Relaxed surfaces of IrPt5 (P-3m1)

Miller indices refer to the conventional cell with roughly a = 2.8 Å, c = 13.7 Å. A slab's termination, or an adsorbate's site, needn't be the most stable one. Unless it was free, the lattice is the bulk crystal's, which may come from another functional.

A (0001) slab (IrPt5), relaxed in RPBE with the first 2 atoms held:
6
Lattice="2.8158 0 0 -1.4079 2.4386 0 0 0 25.7087" pbc="T T F"
Ir 0 0 11.692
Pt 0 1.626 13.909
Pt 0 1.626 7.141
Pt 1.408 0.813 9.483
Pt 1.408 0.813 16.212
Pt 0 0 18.565

A (0001) slab with CO added as an adsorbate (CIr4OPt20), relaxed in RPBE with the first 16 atoms held:
26
Lattice="5.6317 0 0 -2.8158 4.8772 0 0 0 25.7087" pbc="T T F"
Pt 0 1.626 5.891
Pt 2.816 1.626 5.891
Pt -1.408 4.064 5.891
Pt 1.408 4.064 5.891
Pt 1.408 0.813 8.233
Pt 4.224 0.813 8.233
Pt 0 3.251 8.233
Pt 2.816 3.251 8.233
Ir 0 0 10.442
Ir 2.816 0 10.442
Ir -1.408 2.439 10.442
Ir 1.408 2.439 10.442
Pt 0 1.626 12.659
Pt 2.816 1.626 12.659
Pt -1.408 4.064 12.659
Pt 1.408 4.064 12.659
Pt 1.416 0.815 14.989
Pt 4.219 0.815 14.989
Pt 0.001 3.25 14.972
Pt 2.817 3.242 14.989
Pt -2.813 4.873 17.263
Pt 2.819 0.009 17.439
Pt 1.422 2.428 17.439
Pt 4.216 2.428 17.438
C 0.002 3.246 18.785
O 0.003 3.246 19.975

A (0001) slab with CO added as an adsorbate (CIr4OPt20), relaxed in RPBE with the first 16 atoms held:
26
Lattice="5.6317 0 0 -2.8158 4.8772 0 0 0 25.7087" pbc="T T F"
Pt 0 1.626 5.891
Pt 2.816 1.626 5.891
Pt -1.408 4.064 5.891
Pt 1.408 4.064 5.891
Pt 1.408 0.813 8.233
Pt 4.224 0.813 8.233
Pt 0 3.251 8.233
Pt 2.816 3.251 8.233
Ir 0 0 10.442
Ir 2.816 0 10.442
Ir -1.408 2.439 10.442
Ir 1.408 2.439 10.442
Pt 0 1.626 12.659
Pt 2.816 1.626 12.659
Pt -1.408 4.064 12.659
Pt 1.408 4.064 12.659
Pt 1.411 0.809 14.964
Pt 4.252 0.829 15.033
Pt -0.002 3.255 14.964
Pt 2.82 3.253 14.961
Pt 2.862 0.025 17.284
Pt 1.378 2.42 17.271
Pt -1.408 2.445 17.477
Pt -2.81 4.872 17.475
C -2.032 3.706 18.939
O -1.994 3.725 20.117

A (0001) slab with CO added as an adsorbate (CIr4OPt20), relaxed in RPBE with the first 16 atoms held:
26
Lattice="5.6317 0 0 -2.8158 4.8772 0 0 0 25.7087" pbc="T T F"
Pt 0 1.626 5.891
Pt 2.816 1.626 5.891
Pt -1.408 4.064 5.891
Pt 1.408 4.064 5.891
Pt 1.408 0.813 8.233
Pt 4.224 0.813 8.233
Pt 0 3.251 8.233
Pt 2.816 3.251 8.233
Ir 0 0 10.442
Ir 2.816 0 10.442
Ir -1.408 2.439 10.442
Ir 1.408 2.439 10.442
Pt 0 1.626 12.659
Pt 2.816 1.626 12.659
Pt -1.408 4.064 12.659
Pt 1.408 4.064 12.659
Pt -0.002 3.25 14.949
Pt 1.394 0.805 14.987
Pt 4.233 0.805 14.987
Pt 2.814 3.264 14.988
Pt 1.404 2.436 17.282
Pt 4.223 2.436 17.282
Pt -0.003 4.873 17.281
Pt 2.812 4.873 17.503
C 2.805 4.87 19.351
O 2.8 4.868 20.506
